Relaxed surfaces of NaRuO3 (Pnma)

Miller indices refer to the conventional cell with roughly a = 5.4 Å, b = 7.6 Å, c = 5.3 Å. A slab's termination, or an adsorbate's site, needn't be the most stable one. Unless it was free, the lattice is the bulk crystal's, which may come from another functional.

A (120) slab (16 Na, 48 O and 16 Ru atoms), relaxed in r2SCAN:
80
Lattice="5.2811 0 0 0 13.0807 0 0 0 26.8722" pbc="T T F"
O 2.351 1.391 6.804
O 3.148 8.074 6.841
Na 2.432 12.23 7.691
Na 2.868 5.792 7.906
O 0.606 5.28 8.021
O 4.675 11.965 8.126
Ru 2.607 2.33 8.202
Ru 2.582 8.885 8.223
O 1.172 10.015 8.201
O 3.827 3.661 8.361
O 1.121 2.787 9.195
O 2.109 7.545 9.441
O 3.873 9.551 9.365
Na 0.03 0.848 9.54
Ru 0.064 4.457 9.502
Ru 5.249 11.007 9.53
O 3.168 1.206 9.596
Na 5.243 7.785 9.837
O 1.552 12.134 9.833
O 4.124 5.868 10.049
O 1.518 5.114 10.549
O 4.16 11.987 10.761
Ru 2.594 0.028 11.147
Na 2.568 3.146 11.149
Ru 2.676 6.561 11.133
O 0.506 9.796 11.086
O 4.806 3.364 11.163
Na 2.756 10.05 11.351
O 1.085 1.129 11.537
O 3.756 8.015 11.753
O 1.103 7.311 12.024
O 3.723 1.114 12.287
Na 0.063 5.32 12.533
Ru 5.221 2.266 12.629
Ru 0.056 8.806 12.629
O 2.178 11.96 12.604
O 3.099 5.54 12.675
Na 5.223 12.26 12.814
O 1.475 3.372 13.066
O 4.213 10.26 13.277
O 1.573 9.491 13.598
O 4.116 3.298 13.81
Na 2.583 7.491 14.061
O 0.459 1.13 14.201
Ru 2.581 4.404 14.247
Ru 2.697 10.945 14.246
Na 2.704 1.35 14.342
O 4.818 7.79 14.271
O 1.083 5.556 14.589
O 3.744 12.44 14.852
O 1.116 11.736 15.122
O 3.726 5.541 15.338
Na 0.115 9.701 15.524
Ru 0.035 0.109 15.742
O 2.166 3.307 15.712
Na 5.209 3.524 15.726
Ru 5.235 6.642 15.728
O 3.147 9.955 15.789
O 1.519 7.764 16.114
O 4.159 1.556 16.326
O 1.483 0.802 16.826
O 4.193 7.617 17.042
Na 2.602 11.966 17.038
O 0.527 5.464 17.28
Na 2.671 5.822 17.335
Ru 2.609 8.744 17.345
Ru 2.704 2.214 17.373
O 4.749 12.206 17.434
O 1.233 10.2 17.51
O 3.762 3.883 17.68
O 1.187 3.009 18.515
Ru 5.248 4.34 18.673
O 2.034 7.786 18.749
O 3.812 9.736 18.674
Ru 5.222 10.866 18.652
O 3.247 1.391 18.854
Na 0.228 0.878 18.969
Na 5.073 7.52 19.184
O 0.507 11.676 20.034
O 4.992 5.278 20.072

A (011) slab (12 Na, 36 O and 12 Ru atoms), relaxed in r2SCAN:
60
Lattice="5.3507 0 0 0 9.191 0 0 0 29.185" pbc="T T F"
O 3.213 6.616 6.943
Ru 2.653 6.07 8.433
O 0.931 5.528 8.663
O 3.375 0.378 8.852
Na 2.66 2.683 8.915
O 3.723 4.698 9.103
Na 5.234 7.717 9.107
O 0.297 2.912 9.412
O 3.054 7.173 9.878
Ru 0.037 4.503 10.192
Ru 2.758 9.063 10.397
O 1.011 8.816 10.907
O 2.68 1.79 10.995
O 5.316 6.358 11.047
Na 5.259 1.62 11.322
O 1.659 4.293 11.279
O 4.357 3.851 11.705
Na 3.097 5.915 11.687
O 3.926 8.806 11.786
Ru 2.704 3.093 12.363
Ru 0.095 7.636 12.395
O 1.131 2.31 13.148
O 1.746 6.97 13.107
Na 0.261 4.632 13.508
Na 2.583 0.055 13.624
O 3.794 1.961 13.619
O 4.379 6.614 13.551
O 0.235 9.071 13.733
O 2.698 4.481 13.767
Ru 0.047 1.603 14.542
Ru 2.722 6.202 14.643
O 0.023 3.325 15.418
O 2.91 7.925 15.452
O 1.704 1.191 15.634
O 1.118 5.844 15.566
Na 5.258 7.751 15.562
Na 2.936 3.173 15.677
O 3.806 5.495 16.037
O 4.421 0.835 16.078
Ru 2.771 0.169 16.79
Ru 0.029 4.712 16.822
O 1.251 8.19 17.399
Na 0.422 1.89 17.499
O 1.682 3.954 17.48
O 4.335 3.512 17.906
Na 2.583 6.185 17.863
O 2.64 1.448 18.138
O 0.005 6.015 18.19
O 3.686 8.181 18.278
Ru 0.082 7.934 18.788
Ru 2.713 3.302 18.993
O 0.379 0.632 19.307
O 2.972 4.893 19.773
Na 2.559 0.088 20.078
O 1.048 3.107 20.082
Na 5.335 5.122 20.27
O 0.7 7.427 20.333
O 3.606 2.277 20.522
Ru 5.328 1.735 20.752
O 0.538 1.189 22.242

A (010) slab (8 Na, 24 O and 8 Ru atoms), relaxed in r2SCAN with the first 20 atoms held:
40
Lattice="5.2811 0 0 0 5.3507 0 0 0 28.3043" pbc="T T F"
Na 5.228 0.23 11.171
O 0.442 2.602 11.171
Na 2.694 2.905 11.171
O 2.199 5.277 11.171
O 3.72 1.571 12.731
O 4.202 4.246 12.731
Ru 2.641 0 13.052
Ru 0 2.675 13.052
O 1.079 1.104 13.372
O 1.561 3.78 13.372
O 3.083 0.073 14.932
Na 2.587 2.445 14.932
O 4.839 2.749 14.932
Na 0.053 5.121 14.932
O 1.079 1.104 16.493
O 1.561 3.78 16.493
Ru 2.641 0 16.813
Ru 0 2.675 16.813
O 3.72 1.571 17.133
O 4.202 4.246 17.133
O 3.01 0.082 7.43
Na 2.65 2.441 7.45
O 4.911 2.758 7.43
Na 5.271 5.116 7.45
O 1.071 1.089 8.952
O 1.57 3.765 8.952
Ru 5.268 2.654 9.21
Ru 2.653 5.329 9.21
O 3.713 1.57 9.606
O 4.208 4.245 9.606
O 0.529 2.57 18.714
O 2.111 5.247 18.716
Na 5.164 0.213 18.754
Na 2.756 2.888 18.753
O 3.802 1.519 20.431
O 4.119 4.195 20.431
Ru 2.58 0.044 20.523
Ru 0.059 2.719 20.522
O 1.148 1.2 20.979
O 1.492 3.876 20.979

A (110) slab (12 Na, 36 O and 12 Ru atoms), relaxed in r2SCAN:
60
Lattice="5.2811 0 0 0 9.2312 0 0 0 28.2751" pbc="T T F"
Na 0.178 7.537 7.241
O 5.139 0.759 7.308
O 2.41 6.942 7.276
O 4.487 5.493 8.092
Ru 2.947 6.099 8.704
Ru 0.095 1.472 8.851
O 1.024 7.287 9.379
O 1.754 1.929 9.451
O 2.25 4.601 9.459
O 4.301 2.792 9.585
Na 2.617 9.054 9.661
Na 0.104 4.739 10.013
O 4.746 0.251 10.106
O 3.646 7.026 10.129
Ru 2.751 3.07 10.776
Ru 0.107 7.772 10.899
O 1.598 8.685 11.617
O 1.085 3.516 11.826
O 0.497 6.157 11.831
O 3.091 1.651 11.949
O 3.749 4.324 11.903
Na 0.06 1.505 11.989
Na 2.751 6.344 12.221
O 4.218 8.358 12.378
Ru 0.077 4.682 12.992
Ru 2.737 0.052 13.067
O 1.182 0.968 13.815
Na 2.631 3.069 13.862
O 4.869 3.171 14.141
O 1.588 5.09 14.13
O 4.229 5.849 14.145
O 2.228 7.767 14.135
Na 5.272 7.869 14.413
O 3.823 0.739 14.461
Ru 0.096 1.655 15.208
Ru 2.717 6.256 15.283
O 1.577 2.58 15.897
Na 0.111 4.594 16.054
O 0.451 0.055 16.326
Na 2.7 0.203 16.287
O 3.138 4.781 16.444
O 1.108 6.614 16.373
O 3.726 7.422 16.449
O 4.239 2.253 16.658
Ru 2.748 3.166 17.376
Ru 0.111 7.868 17.499
O 1.005 3.913 18.146
O 2.105 1.456 18.169
Na 2.745 6.199 18.262
Na 5.258 1.885 18.615
O 1.66 8.146 18.69
O 4.891 6.337 18.817
O 4.395 9.01 18.824
O 3.665 3.651 18.896
Ru 2.735 0.235 19.424
Ru 0.308 4.84 19.572
O 1.847 5.446 20.184
O 2.499 0.948 20.968
Na 2.82 3.402 21.035
O 5.051 3.996 20.999
